Relaxed structures from a DFT study of the aqueous cleavage of the Si-H bond of SiH3-H by water; 3 further explicit waters

They can include metastable forms and fragments. Learned potentials proposed many of the starting structures.

The reactants' complex (12 H, 4 O and 1 Si atoms, singlet), relaxed in B3LYP-D4 in a continuum of water:
17
pbc="F F F"
Si 1.832 -1.253 -0.839
H 2.256 0.054 -0.282
O -0.155 0.421 2.189
O -1.59 0.765 -1.411
O 0.099 2.265 0.163
O -1.883 -1.049 0.637
H 1.147 -2.046 0.211
H 3.026 -1.996 -1.315
H 0.907 -1.031 -1.977
H -0.577 0.848 2.95
H -0.019 1.145 1.528
H -1.118 0.344 -2.146
H -1.724 0.043 -0.747
H -0.465 1.774 -0.485
H 0.997 2.215 -0.199
H -1.269 -0.593 1.266
H -1.466 -1.905 0.457

The products' complex (12 H, 4 O and 1 Si atoms, singlet), relaxed in B3LYP-D4 in a continuum of water:
17
pbc="F F F"
Si -0.498 -0.153 2.587
H 2.044 -1.345 -0.222
O 0.518 1.932 -0.441
O 0.334 0.347 -2.661
O -0.855 0.184 1.007
O -1 -1.527 -1.148
H -1.33 -1.319 2.964
H -0.825 0.998 3.467
H 0.939 -0.486 2.758
H 0.5 1.439 -1.302
H 0.048 2.763 -0.611
H 2.38 -0.681 -0.063
H -1.928 -1.645 -1.403
H -0.14 -0.391 -2.202
H -0.346 0.899 0.524
H 1.186 -0.028 -2.931
H -1.026 -0.985 -0.324
